Relaxed point defects in PbMg39O40 (Fmmm)

Each is one defect in a periodic cell, named by the atoms that it adds and removes. Nearby atoms may have rearranged, and its site needn't be the most stable one. Unless it was free, the lattice is the bulk crystal's, which may come from another functional.

Mg in place of one O atom (Mg79O79Pb2, charge +1, atomic moments summing to 0.5 μB), loosely relaxed in r2SCAN:
160
Lattice="-2.9975 0 -8.4822 11.99 0 0 2.9975 -15.0129 0" pbc="T T T"
Mg 2.986 -15.01 -8.481
O 7.624 -13.31 -8.471
O 4.626 -1.704 -8.47
Mg 6.016 0 -8.478
Pb 8.953 0.001 -8.094
Mg 10.432 -12.955 -6.57
Mg 7.428 -2.06 -6.575
O 3.02 -15.01 -6.373
O 5.986 -11.972 -6.374
O 12.006 -11.791 -6.383
Mg 4.495 -10.462 -6.363
Mg 1.516 -10.409 -6.36
Mg 7.467 -10.44 -6.366
Mg 10.489 -10.32 -6.366
O 3.001 -8.974 -6.37
O 5.988 -8.997 -6.371
O 8.98 -8.961 -6.374
O 0.004 -8.933 -6.368
Mg 1.5 -7.488 -6.369
Mg 4.49 -7.518 -6.372
Mg 7.486 -7.534 -6.373
Mg 10.492 -7.483 -6.371
O 5.981 -6.069 -6.375
O 8.992 -6.068 -6.37
O 0.005 -6.02 -6.369
O 2.992 -6.025 -6.37
Mg 7.486 -4.694 -6.367
Mg 4.469 -4.585 -6.366
Mg 10.508 -4.589 -6.36
Mg 1.498 -4.546 -6.363
O 9.006 -3.216 -6.385
O 2.988 -3.044 -6.374
O 6.088 -0.002 -6.375
Mg 1.565 -13.351 -6.318
Mg 4.49 -13.434 -6.339
Mg 7.485 -13.41 -6.345
O 3.011 -11.927 -6.323
O 8.921 -11.843 -6.339
O 5.922 -3.177 -6.341
O 0.012 -3.077 -6.322
Mg -1.433 -1.654 -6.317
Mg 1.492 -1.576 -6.339
Mg 4.485 -1.608 -6.345
O 3.045 -0.001 -6.146
Mg 7.886 -0.004 -5.514
Mg 3.145 -15.011 -4.289
O 7.489 -13.459 -4.252
O 10.488 -13.478 -4.334
Mg 12.008 -11.929 -4.265
O 10.48 -10.462 -4.261
O 4.491 -7.509 -4.253
O 7.484 -7.511 -4.253
O 10.489 -7.507 -4.25
Mg 5.979 -6.042 -4.25
O 7.48 -4.553 -4.262
Mg 9.007 -3.08 -4.266
O 4.49 -1.556 -4.253
O 7.485 -1.538 -4.334
Mg 5.796 -0.002 -4.255
O 4.522 -13.469 -4.238
O 1.579 -13.41 -4.2
Mg 5.988 -11.963 -4.246
Mg 3.03 -11.938 -4.219
Mg 8.967 -11.935 -4.24
O 1.51 -10.45 -4.244
O 4.501 -10.468 -4.248
O 7.481 -10.469 -4.244
Mg 3.001 -8.975 -4.248
Mg 5.988 -8.988 -4.247
Mg 8.978 -8.977 -4.249
Mg 11.995 -8.967 -4.246
O 1.501 -7.497 -4.249
Mg 0.005 -6.027 -4.248
Mg 2.994 -6.025 -4.246
Mg 8.993 -6.04 -4.248
O 10.5 -4.555 -4.245
O 1.505 -4.539 -4.248
O 4.484 -4.547 -4.245
Mg 0.031 -3.069 -4.219
Mg 5.969 -3.081 -4.24
Mg 2.99 -3.049 -4.247
O 10.568 -1.595 -4.2
O 1.523 -1.54 -4.239
Mg 2.983 0 -4.18
Mg 12.515 -15.007 -3.876
O 6.027 0 -2.352
O 2.992 -15.01 -2.304
Mg 10.515 -13.454 -2.18
O 5.995 -11.953 -2.159
O 11.979 -11.943 -2.197
Mg 10.479 -10.454 -2.162
Mg 7.479 -4.562 -2.163
O 2.998 -3.055 -2.159
O 8.978 -3.07 -2.198
Mg 7.516 -1.56 -2.182
O 6.021 -15.011 -2.102
Mg 4.5 -13.479 -2.11
Mg 7.462 -13.431 -2.141
O 8.998 -11.99 -2.138
O 3.028 -11.94 -2.112
Mg 4.511 -10.456 -2.14
Mg 7.482 -10.464 -2.139
Mg 1.502 -10.438 -2.147
O 3.001 -8.978 -2.136
O 5.992 -8.981 -2.135
O 8.983 -8.994 -2.146
O 11.985 -8.98 -2.141
Mg 1.501 -7.498 -2.137
Mg 4.494 -7.502 -2.138
Mg 7.485 -7.51 -2.142
Mg 10.487 -7.509 -2.142
O 2.998 -6.026 -2.134
O 5.986 -6.022 -2.144
O 8.984 -6.036 -2.143
O 11.991 -6.028 -2.138
Mg 1.515 -4.55 -2.141
Mg 10.491 -4.571 -2.15
Mg 4.486 -4.547 -2.138
O 0.029 -3.067 -2.113
O 6 -3.024 -2.138
Mg 4.465 -1.581 -2.141
Mg 1.503 -1.529 -2.112
Mg 13.57 -13.388 -2.044
Mg 10.569 -1.621 -2.046
O 9.017 0.001 -2.034
O 13.346 -13.185 -0.051
Mg 11.936 -11.819 -0.089
Mg 8.936 -3.197 -0.092
O 10.345 -1.827 -0.054
O 4.625 -13.342 -0.003
O 7.376 -13.307 0.001
Mg 3.043 -11.866 -0.037
Mg 5.998 -11.884 -0.01
Mg 8.983 -11.915 -0.013
O 4.51 -10.425 -0.015
O 7.494 -10.444 -0.015
O 10.468 -10.428 -0.033
O 13.481 -10.401 -0.016
Mg 3.002 -8.953 -0.021
Mg 5.996 -8.966 -0.017
Mg 8.982 -8.982 -0.024
Mg 11.982 -8.951 -0.025
O 1.499 -7.495 -0.017
O 4.497 -7.498 -0.016
O 7.487 -7.514 -0.019
O 10.483 -7.517 -0.022
Mg 8.98 -6.069 -0.026
Mg 3.002 -6.036 -0.017
Mg 5.986 -6.038 -0.022
Mg 11.99 -6.048 -0.024
O 1.512 -4.578 -0.016
O 4.498 -4.567 -0.014
O 7.47 -4.592 -0.033
O 10.479 -4.611 -0.018
Mg 3 -3.123 -0.01
Mg 5.986 -3.101 -0.013
Mg 12.033 -3.142 -0.039
O 1.627 -1.664 -0.003
O 4.38 -1.702 0
Pb 5.997 0.002 -0.01

Mg in place of one O atom (Mg79O79Pb2, charge -1, atomic moments summing to 0.6 μB), loosely relaxed in r2SCAN:
160
Lattice="-2.9975 0 -8.4822 11.99 0 0 2.9975 -15.0129 0" pbc="T T T"
Mg 2.772 -15.01 -8.451
O 4.421 -13.27 -8.481
O 1.424 -1.741 -8.481
Pb 3.006 0 -8.447
Mg 6.166 -0.001 -8.424
Pb 8.939 0.002 -7.602
Mg 10.482 -12.935 -6.68
Mg 7.476 -2.073 -6.677
O 3.121 -15.01 -6.366
Mg 1.617 -13.363 -6.365
O 6 -11.965 -6.366
O 12.023 -11.776 -6.382
Mg 4.507 -10.468 -6.363
Mg 7.487 -10.453 -6.366
Mg 1.525 -10.411 -6.371
Mg 10.501 -10.323 -6.374
O 3.013 -8.965 -6.376
O 5.999 -8.997 -6.376
O 8.989 -8.957 -6.378
O 0.014 -8.922 -6.371
Mg 1.51 -7.486 -6.374
Mg 4.501 -7.515 -6.377
Mg 7.496 -7.535 -6.38
Mg 10.502 -7.484 -6.377
O 5.99 -6.075 -6.38
O 9 -6.078 -6.372
O 0.016 -6.025 -6.374
O 3.005 -6.024 -6.375
Mg 7.498 -4.689 -6.376
Mg 4.487 -4.571 -6.366
Mg 10.516 -4.587 -6.371
Mg 1.509 -4.539 -6.362
O 9.021 -3.229 -6.383
O 3 -3.051 -6.365
Mg -1.381 -1.64 -6.364
Mg 4.503 -13.455 -6.335
Mg 7.467 -13.427 -6.319
O 3.03 -11.916 -6.32
O 8.946 -11.85 -6.335
O 5.945 -3.171 -6.337
O 0.031 -3.087 -6.318
Mg 1.504 -1.554 -6.334
Mg 4.465 -1.591 -6.32
O 5.688 -0.006 -6.197
O 2.945 -0.001 -6.089
Mg 10.479 -15.01 -5.453
Mg 3.096 -15.01 -4.276
O 10.444 -13.462 -4.25
Mg 12.004 -11.958 -4.276
O 4.514 -10.452 -4.258
O 7.497 -10.456 -4.254
O 1.517 -10.442 -4.259
O 10.486 -10.447 -4.272
Mg 3.011 -8.981 -4.255
Mg 6.003 -8.988 -4.255
Mg 8.992 -8.981 -4.261
Mg 12.006 -8.976 -4.254
O 1.514 -7.498 -4.26
O 4.505 -7.508 -4.263
O 7.495 -7.511 -4.262
O 10.5 -7.506 -4.259
Mg 0.014 -6.024 -4.254
Mg 3.008 -6.025 -4.254
Mg 5.992 -6.037 -4.262
Mg 9.004 -6.032 -4.256
O 1.516 -4.556 -4.257
O 4.5 -4.56 -4.256
O 7.485 -4.568 -4.274
O 10.506 -4.565 -4.258
Mg 9.004 -3.051 -4.277
O 7.44 -1.552 -4.255
O 1.571 -13.413 -4.22
O 4.496 -13.447 -4.215
O 7.414 -13.422 -4.181
Mg 5.978 -11.96 -4.226
Mg 8.979 -11.96 -4.235
Mg 3.028 -11.944 -4.219
Mg 0.028 -3.062 -4.218
Mg 2.979 -3.052 -4.225
Mg 5.979 -3.057 -4.236
O 1.497 -1.562 -4.214
O 4.414 -1.595 -4.181
O 10.561 -1.594 -4.219
Mg 2.879 0.001 -4.137
Mg 5.559 -0.005 -4.139
Mg 12.401 -15.009 -4.045
O 3.005 -15.01 -2.291
O 5.975 -0.003 -2.29
Mg 10.53 -13.462 -2.162
O 3.036 -11.908 -2.157
O 6.018 -11.897 -2.167
O 11.963 -11.911 -2.225
Mg 1.509 -10.46 -2.155
Mg 7.502 -10.459 -2.151
Mg 10.486 -10.457 -2.181
O 3.013 -8.971 -2.151
O 8.995 -8.984 -2.154
O 11.994 -8.972 -2.153
Mg 7.499 -7.507 -2.152
Mg 10.5 -7.507 -2.152
O 5.999 -6.03 -2.152
O 8.992 -6.045 -2.153
O 12.002 -6.038 -2.151
Mg 4.504 -4.553 -2.15
Mg 7.485 -4.558 -2.181
Mg 10.499 -4.55 -2.155
O 0.035 -3.1 -2.156
O 3.02 -3.113 -2.167
O 8.961 -3.104 -2.226
Mg 7.531 -1.553 -2.163
O 5.99 -15.011 -2.07
Mg 4.459 -13.485 -2.068
Mg 13.594 -13.452 -2.064
Mg 7.427 -13.407 -2.081
O 8.998 -11.963 -2.129
Mg 4.524 -10.453 -2.148
O 6.009 -8.965 -2.145
Mg 1.511 -7.504 -2.147
Mg 4.505 -7.505 -2.148
O 3.015 -6.04 -2.146
Mg 1.526 -4.555 -2.147
O 5.999 -3.052 -2.13
Mg 4.429 -1.606 -2.081
Mg 10.594 -1.555 -2.063
Mg 1.461 -1.522 -2.067
O 9.039 0 -2.073
O 4.666 -13.185 -0.075
O 13.403 -13.048 -0.149
Mg 3.088 -11.885 -0.084
Mg 11.944 -11.804 -0.128
Mg 8.944 -3.213 -0.128
Mg 12.079 -3.118 -0.082
O 10.399 -1.963 -0.148
O 1.67 -1.82 -0.075
O 10.636 -13.29 -0.009
Mg 9.007 -11.918 -0.016
Mg 6.036 -11.842 -0.026
O 4.523 -10.374 -0.021
O 7.516 -10.417 -0.014
O 10.478 -10.416 -0.035
O 13.49 -10.353 -0.021
Mg 3.009 -8.955 -0.029
Mg 6.008 -8.955 -0.023
Mg 8.998 -8.981 -0.03
Mg 11.995 -8.95 -0.034
O 1.509 -7.495 -0.025
O 4.511 -7.491 -0.022
O 7.5 -7.51 -0.025
O 10.493 -7.526 -0.028
Mg 8.995 -6.071 -0.034
Mg 3.012 -6.046 -0.024
Mg 6 -6.037 -0.027
Mg 12 -6.049 -0.032
O 10.487 -4.661 -0.023
O 1.523 -4.627 -0.022
O 4.519 -4.591 -0.014
O 7.48 -4.606 -0.034
Mg 3.038 -3.164 -0.026
Mg 6.007 -3.098 -0.016
O 7.633 -1.729 -0.009

Mg in place of one O atom (Mg79O79Pb2, charge -3, atomic moments summing to 0.5 μB), loosely relaxed in r2SCAN:
160
Lattice="-2.9975 0 -8.4822 11.99 0 0 2.9975 -15.0129 0" pbc="T T T"
Mg 0.088 -11.981 -8.467
Mg 9.085 -3.018 -8.464
Mg 2.635 -15.008 -8.437
Mg 6.375 0.001 -8.336
Pb 8.976 -0.002 -7.339
Mg 10.434 -13.051 -6.523
Mg 7.43 -1.959 -6.523
O 3.2 -15.011 -6.372
Mg 4.524 -13.445 -6.399
Mg 7.474 -13.422 -6.382
O 5.987 -11.931 -6.37
O 8.92 -11.817 -6.358
O 11.991 -11.709 -6.353
Mg 4.499 -10.463 -6.37
Mg 1.513 -10.404 -6.363
Mg 7.47 -10.442 -6.381
Mg 10.483 -10.347 -6.383
O 3.005 -8.954 -6.371
O 5.983 -8.986 -6.378
O 0.005 -8.901 -6.371
O 8.975 -8.947 -6.381
Mg 1.498 -7.487 -6.371
Mg 4.49 -7.517 -6.376
Mg 7.487 -7.529 -6.383
Mg 10.49 -7.49 -6.377
O 5.975 -6.089 -6.382
O 8.988 -6.099 -6.373
O 0.012 -6.033 -6.37
O 2.993 -6.037 -6.375
Mg 7.483 -4.666 -6.385
Mg 4.472 -4.581 -6.38
Mg 10.507 -4.595 -6.363
Mg 1.502 -4.546 -6.368
O 8.99 -3.298 -6.353
O 5.921 -3.204 -6.359
O 2.99 -3.086 -6.369
Mg 1.527 -1.566 -6.399
Mg 4.474 -1.596 -6.383
O 5.707 -0.005 -6.35
Mg 1.608 -13.331 -6.287
O 3.036 -11.892 -6.333
O 0.04 -3.11 -6.331
Mg -1.385 -1.668 -6.284
O 2.956 -0.001 -6.147
Mg 8.01 0 -5
Mg 3.301 -15.011 -4.361
O 10.289 -13.309 -4.331
Mg 5.989 -11.964 -4.251
Mg 11.99 -11.973 -4.278
Mg 8.925 -11.914 -4.251
O 4.507 -10.438 -4.255
O 7.477 -10.43 -4.268
O 10.466 -10.4 -4.266
Mg 5.989 -8.991 -4.252
Mg 8.986 -8.97 -4.267
Mg 11.991 -8.981 -4.256
O 1.505 -7.491 -4.254
O 4.492 -7.511 -4.26
O 7.481 -7.521 -4.263
O 10.489 -7.501 -4.257
Mg 5.987 -6.049 -4.267
Mg 8.992 -6.025 -4.259
O 1.512 -4.57 -4.253
O 4.483 -4.592 -4.268
O 7.465 -4.616 -4.268
Mg 5.927 -3.104 -4.252
Mg 8.993 -3.034 -4.28
O 7.288 -1.704 -4.334
Mg 5.678 -0.003 -4.313
O 4.547 -13.431 -4.232
O 7.414 -13.436 -4.236
O 1.659 -13.286 -4.186
Mg 3.055 -11.909 -4.211
O 1.521 -10.402 -4.247
Mg 3 -8.975 -4.246
Mg 0.003 -6.03 -4.246
Mg 2.993 -6.026 -4.248
O 10.511 -4.599 -4.246
Mg 0.058 -3.098 -4.209
Mg 2.991 -3.05 -4.25
O 10.654 -1.72 -4.184
O 1.551 -1.578 -4.23
O 4.416 -1.582 -4.236
Mg 2.989 0 -4.181
Mg 12.939 -15.01 -3.67
O 2.908 -15.009 -2.412
O 5.984 -0.003 -2.386
Mg 10.559 -13.477 -2.213
O 6.034 -11.878 -2.205
O 8.973 -11.921 -2.151
O 11.963 -11.889 -2.22
Mg 7.492 -10.455 -2.159
Mg 10.475 -10.459 -2.187
O 8.976 -8.969 -2.157
O 11.983 -8.955 -2.152
Mg 7.486 -7.507 -2.156
Mg 10.488 -7.504 -2.152
O 8.978 -6.058 -2.154
O 5.982 -6.05 -2.155
Mg 4.496 -4.561 -2.157
Mg 7.476 -4.555 -2.188
O 3.039 -3.134 -2.205
O 5.976 -3.097 -2.152
O 8.963 -3.124 -2.221
Mg 7.561 -1.538 -2.214
O 5.981 -15.011 -2.109
Mg 4.475 -13.477 -2.102
Mg 7.448 -13.427 -2.117
O 3.04 -11.887 -2.12
Mg 1.502 -10.452 -2.136
Mg 4.518 -10.466 -2.118
O 3.007 -8.961 -2.142
O 5.996 -8.962 -2.142
Mg 1.499 -7.501 -2.139
Mg 4.493 -7.511 -2.142
O 3.005 -6.049 -2.14
O 11.997 -6.043 -2.143
Mg 10.494 -4.555 -2.137
Mg 1.522 -4.543 -2.117
O 0.043 -3.119 -2.118
Mg 4.451 -1.587 -2.117
Mg 1.479 -1.53 -2.101
Mg 13.605 -13.349 -1.935
Mg 10.607 -1.658 -1.934
O 9.133 0.001 -1.859
O 4.706 -13.172 -0.165
O 1.715 -1.831 -0.166
O 13.341 -13.03 -0.055
Mg 11.92 -11.788 -0.074
Mg 8.922 -3.229 -0.075
O 10.339 -1.982 -0.056
O 7.458 -13.243 -0.021
O 10.551 -13.196 -0.026
Mg 6.049 -11.85 -0.042
Mg 8.996 -11.901 -0.049
O 4.52 -10.372 -0.007
O 7.503 -10.395 -0.02
O 10.461 -10.376 -0.041
O 13.465 -10.324 -0.025
Mg 2.996 -8.972 -0.02
Mg 5.995 -8.96 -0.019
Mg 8.985 -8.973 -0.038
Mg 11.982 -8.938 -0.035
O 1.5 -7.486 -0.023
O 4.499 -7.497 -0.019
O 7.485 -7.517 -0.024
O 10.479 -7.524 -0.03
Mg 8.982 -6.077 -0.037
Mg 2.999 -6.049 -0.017
Mg 5.986 -6.049 -0.032
Mg 11.988 -6.028 -0.023
O 10.46 -4.689 -0.025
O 1.523 -4.627 -0.007
O 4.509 -4.617 -0.018
O 7.462 -4.647 -0.04
Mg 3.052 -3.158 -0.041
Mg 5.998 -3.117 -0.048
O 4.465 -1.772 -0.021
O 7.55 -1.823 -0.027
Pb 6.065 -0.002 -0.035

Pb in place of one O atom (Mg78O79Pb3, charge +2), loosely relaxed in r2SCAN:
160
Lattice="-2.9975 0 -8.4822 11.99 0 0 2.9975 -15.0129 0" pbc="T T T"
O 4.349 -13.334 -8.456
Mg 5.982 -11.893 -8.471
Mg 2.986 -3.119 -8.471
O 1.352 -1.677 -8.456
O 7.624 -13.301 -8.43
O 4.626 -1.713 -8.43
Mg 5.995 -0.001 -8.406
O 2.825 -15.01 -6.399
Mg 1.623 -13.103 -6.426
Mg 10.372 -13.088 -6.41
O 5.986 -11.967 -6.366
O 11.994 -11.78 -6.389
Mg 4.502 -10.431 -6.36
Mg 7.48 -10.433 -6.358
Mg 1.499 -10.349 -6.358
Mg 10.489 -10.348 -6.356
O 2.999 -8.959 -6.364
O 5.99 -8.993 -6.363
O 8.985 -8.971 -6.367
O 0 -8.932 -6.363
Mg 1.5 -7.482 -6.362
Mg 4.494 -7.508 -6.363
Mg 7.487 -7.53 -6.364
Mg 10.488 -7.504 -6.363
O 5.988 -6.058 -6.366
O 8.989 -6.077 -6.364
O 0.003 -6.035 -6.364
O 2.995 -6.021 -6.362
Mg 7.49 -4.67 -6.357
Mg 10.49 -4.655 -6.358
Mg 1.507 -4.574 -6.359
Mg 4.484 -4.587 -6.358
O 8.996 -3.231 -6.389
O 2.989 -3.045 -6.366
Mg -1.372 -1.905 -6.428
Mg 7.373 -1.928 -6.41
O 6.164 -0.002 -6.383
Mg 4.499 -13.411 -6.327
Mg 7.477 -13.402 -6.321
O 3.051 -11.867 -6.332
O 8.935 -11.863 -6.326
O 5.937 -3.155 -6.326
O 0.055 -3.138 -6.331
Mg 1.503 -1.597 -6.327
Mg 4.48 -1.612 -6.322
O 2.984 0.001 -6.155
Pb 11.982 -15.004 -6.142
Mg 2.956 -15.01 -4.321
O 4.47 -13.473 -4.257
O 7.499 -13.467 -4.264
Mg 6.001 -11.937 -4.265
Mg 3.005 -3.074 -4.265
O 1.474 -1.536 -4.257
O 4.503 -1.548 -4.264
Mg 6.028 0 -4.317
O 1.492 -13.459 -4.183
O 10.501 -13.451 -4.195
Mg 3.014 -11.92 -4.214
Mg 8.969 -11.932 -4.203
Mg 11.978 -11.926 -4.249
O 1.501 -10.46 -4.242
O 4.5 -10.465 -4.241
O 7.488 -10.468 -4.24
O 10.478 -10.463 -4.242
Mg 3.001 -8.967 -4.242
Mg 5.993 -8.979 -4.24
Mg 8.982 -8.977 -4.242
Mg 11.986 -8.965 -4.236
O 1.499 -7.499 -4.243
O 4.493 -7.507 -4.245
O 7.487 -7.511 -4.245
O 10.488 -7.505 -4.243
Mg 0.002 -6.037 -4.241
Mg 2.999 -6.032 -4.239
Mg 5.986 -6.043 -4.243
Mg 8.985 -6.048 -4.237
O 7.481 -4.552 -4.243
O 1.503 -4.542 -4.24
O 4.492 -4.547 -4.241
O 10.493 -4.547 -4.241
Mg 0.016 -3.086 -4.213
Mg 5.973 -3.083 -4.204
Mg 8.981 -3.086 -4.25
O 7.505 -1.562 -4.196
O 10.483 -1.549 -4.183
Mg 2.999 0.001 -4.194
Mg 11.981 -15.01 -3.745
O 6 -0.001 -2.351
O 2.998 -15.01 -2.294
Mg 7.483 -13.452 -2.176
Mg 4.562 -13.383 -2.206
O 6.008 -11.946 -2.18
O 11.968 -11.923 -2.152
O 3.012 -3.064 -2.181
O 8.97 -3.089 -2.152
Mg 1.565 -1.625 -2.205
Mg 4.486 -1.56 -2.176
Mg 10.463 -13.391 -2.09
Mg 13.449 -13.311 -2.126
O 3.006 -11.953 -2.126
O 8.976 -11.979 -2.098
Mg 1.491 -10.415 -2.141
Mg 4.504 -10.43 -2.144
Mg 7.49 -10.448 -2.138
Mg 10.48 -10.437 -2.135
O 2.997 -8.98 -2.131
O 5.993 -8.98 -2.129
O 8.985 -8.991 -2.134
O 11.985 -8.975 -2.131
Mg 1.499 -7.499 -2.131
Mg 4.497 -7.5 -2.131
Mg 7.487 -7.511 -2.132
Mg 10.484 -7.512 -2.132
O 2.998 -6.027 -2.128
O 5.99 -6.024 -2.133
O 8.985 -6.039 -2.131
O 11.987 -6.027 -2.131
Mg 1.506 -4.577 -2.143
Mg 4.495 -4.564 -2.138
Mg 7.483 -4.578 -2.135
Mg 10.481 -4.596 -2.141
O 0.008 -3.056 -2.126
O 5.98 -3.035 -2.098
Mg 10.45 -1.699 -2.125
Mg 7.466 -1.621 -2.09
O 2.988 0.001 -2.113
O 9.004 0 -1.899
Pb -0.004 0.002 -0.235
O 4.59 -13.31 -0.079
Mg 6.016 -11.853 -0.067
Mg 3.02 -3.155 -0.068
O 1.594 -1.698 -0.079
O 13.402 -13.274 -0.042
Mg 3.001 -11.845 -0.034
Mg 11.963 -11.833 -0.037
O 4.506 -10.429 -0.017
O 7.495 -10.437 -0.013
O 10.474 -10.43 -0.011
O 13.48 -10.419 -0.015
Mg 5.997 -8.955 -0.012
Mg 8.986 -8.972 -0.014
Mg 11.98 -8.955 -0.013
Mg 2.997 -8.948 -0.017
O 1.496 -7.501 -0.012
O 4.497 -7.499 -0.008
O 7.489 -7.509 -0.008
O 10.484 -7.512 -0.011
Mg 8.981 -6.065 -0.012
Mg 11.986 -6.06 -0.017
Mg 3.001 -6.049 -0.013
Mg 5.992 -6.043 -0.013
O 1.508 -4.577 -0.018
O 4.499 -4.572 -0.014
O 7.478 -4.586 -0.01
O 10.481 -4.594 -0.015
Mg 8.965 -3.182 -0.037
Mg 11.993 -3.164 -0.034
O 10.405 -1.739 -0.042
Mg 2.993 0.001 -0.007
Pb 5.994 0 -0.009

Pb in place of one O atom (Mg78O79Pb3, charge +4), loosely relaxed in r2SCAN:
160
Lattice="-2.9975 0 -8.4822 11.99 0 0 2.9975 -15.0129 0" pbc="T T T"
Pb 11.989 -15.006 -8.474
O 4.493 -13.486 -8.467
O 7.488 -13.495 -8.469
O 1.681 -13.331 -8.453
O 10.314 -13.342 -8.453
Mg 8.948 -11.952 -8.471
Mg 5.978 -11.926 -8.455
O 4.481 -10.485 -8.457
Mg 2.977 -8.953 -8.478
Mg 5.991 -8.975 -8.477
Mg 9.016 -8.97 -8.453
O 4.493 -7.497 -8.479
O 7.495 -7.511 -8.471
O 1.49 -1.529 -8.477
Mg -0.038 -0.007 -8.468
Mg 6.034 -0.019 -8.477
Mg 0.014 -11.939 -8.426
O 7.493 -10.509 -8.446
O 1.425 -10.38 -8.371
O 10.569 -10.405 -8.377
Pb 0.008 -9.08 -6.483
Mg 1.66 -7.167 -6.457
O 5.997 -12.026 -6.365
O 2.889 -8.997 -6.366
O 5.995 -9.006 -6.365
O 9.095 -9.014 -6.359
Mg 4.534 -7.472 -6.376
Mg 7.463 -7.48 -6.368
Mg 10.326 -7.185 -6.449
O 5.998 -6.002 -6.379
O -0.002 -5.887 -6.404
O 3.066 -5.908 -6.387
O 8.922 -5.929 -6.381
Mg 4.523 -4.499 -6.367
Mg 7.478 -4.501 -6.379
Mg 1.498 -4.426 -6.365
Mg 10.487 -4.43 -6.379
O 0.014 -2.995 -6.353
O 3.002 -2.969 -6.389
O 5.983 -3.03 -6.354
O 8.986 -3.003 -6.386
O 0.015 -0.018 -6.362
O 5.978 -0.032 -6.37
O 5.994 -15.011 -6.311
Mg 1.51 -13.594 -6.287
Mg 10.476 -13.602 -6.286
Mg 4.487 -13.492 -6.275
Mg 7.502 -13.503 -6.271
O 11.985 -12.177 -6.322
O 3.1 -12.078 -6.317
O 8.893 -12.088 -6.309
Mg 4.532 -10.499 -6.34
Mg 7.457 -10.503 -6.338
Mg -1.49 -1.559 -6.312
Mg 1.456 -1.551 -6.291
Mg 4.542 -1.57 -6.293
Mg 7.481 -1.573 -6.314
Mg 1.695 -10.856 -6.199
Mg 10.289 -10.847 -6.199
O 8.989 -0.068 -6.112
O 4.501 -10.508 -4.259
Mg 2.978 -8.991 -4.299
Mg 6.001 -8.992 -4.254
O 10.537 -7.565 -4.321
O 1.433 -7.542 -4.343
O 4.496 -7.485 -4.294
O 7.508 -7.511 -4.267
Mg -0.02 -5.999 -4.291
Mg 3.031 -5.956 -4.256
Mg 6.015 -5.985 -4.277
O 1.507 -4.508 -4.264
O 4.506 -4.489 -4.254
O 7.491 -4.503 -4.258
O 10.476 -4.523 -4.268
Mg 3 -3.02 -4.253
Mg 8.99 -3.032 -4.26
Mg -0.002 -0.033 -4.266
Mg 5.997 -0.034 -4.257
O 1.516 -13.514 -4.205
O 4.534 -13.508 -4.219
O 7.479 -13.531 -4.205
O 10.452 -13.534 -4.19
Mg 11.988 -12.068 -4.197
Mg 5.996 -11.987 -4.24
O 1.539 -10.6 -4.156
O 7.495 -10.509 -4.245
Mg 9.003 -9.005 -4.249
Mg 8.963 -5.986 -4.238
Mg -0.006 -3.03 -4.23
Mg 6.002 -3.034 -4.233
O 10.495 -1.553 -4.229
O 1.525 -1.517 -4.249
O 4.494 -1.498 -4.235
O 7.466 -1.532 -4.215
Mg 2.988 -0.011 -4.173
Mg 9.003 -0.042 -4.155
Mg 3.048 -12.058 -4.147
Mg 8.94 -12.047 -4.14
O 10.437 -10.596 -4.142
Mg 11.971 -9.129 -3.932
O 2.987 -8.979 -2.283
O 0.011 -0.011 -2.31
Mg 7.438 -13.467 -2.15
Mg 10.523 -13.477 -2.153
Mg 4.516 -10.487 -2.178
Mg 1.453 -7.418 -2.207
Mg 4.557 -7.43 -2.23
O 2.994 -5.998 -2.183
O 6.022 -5.978 -2.176
O 11.96 -6.005 -2.188
Mg 1.495 -4.5 -2.156
Mg 4.504 -4.501 -2.158
Mg 7.506 -4.52 -2.163
Mg 10.479 -4.52 -2.16
O 3.014 -3.023 -2.15
Mg 4.453 -1.566 -2.182
Mg 7.535 -1.583 -2.181
Mg 10.477 -1.567 -2.159
Mg 1.516 -1.549 -2.157
O 6.011 -15.01 -2.079
Mg 4.525 -13.482 -2.12
Mg 13.48 -13.494 -2.124
O 3.025 -12.002 -2.056
O 6.003 -11.964 -2.116
O 8.964 -12.035 -2.056
O 11.977 -11.994 -2.087
Mg 1.525 -10.552 -2.095
Mg 7.482 -10.466 -2.126
Mg 10.447 -10.528 -2.061
O 5.981 -8.994 -2.133
O 8.998 -9.009 -2.113
Mg 7.502 -7.504 -2.14
Mg 10.469 -7.495 -2.097
O 8.995 -6.028 -2.145
O 0.002 -3.013 -2.127
O 5.992 -2.988 -2.108
O 8.977 -3.039 -2.149
O 5.987 -0.009 -2.149
O 8.976 -0.011 -2.082
O 11.999 -9.029 -2.032
Mg 3.009 -8.759 -0.437
O 1.454 -7.408 -0.119
O 4.548 -7.391 -0.13
Mg 6.039 -5.967 -0.088
Mg 11.95 -5.972 -0.081
Mg 2.993 -5.948 -0.059
Mg 6.031 -11.925 -0.005
Mg 8.999 -6.017 -0.014
O 1.486 -4.52 -0.031
O 4.506 -4.487 -0.026
O 7.504 -4.51 -0.032
O 10.483 -4.543 -0.036
Mg 2.996 -3.085 -0.022
Mg 6.004 -3.101 -0.016
Mg 8.997 -3.109 -0.022
Mg 11.982 -3.071 -0.023
O 10.334 -1.664 -0.011
O 1.654 -1.649 -0.008
O 7.501 -1.539 0.001
Pb 5.991 -0.004 -0.003
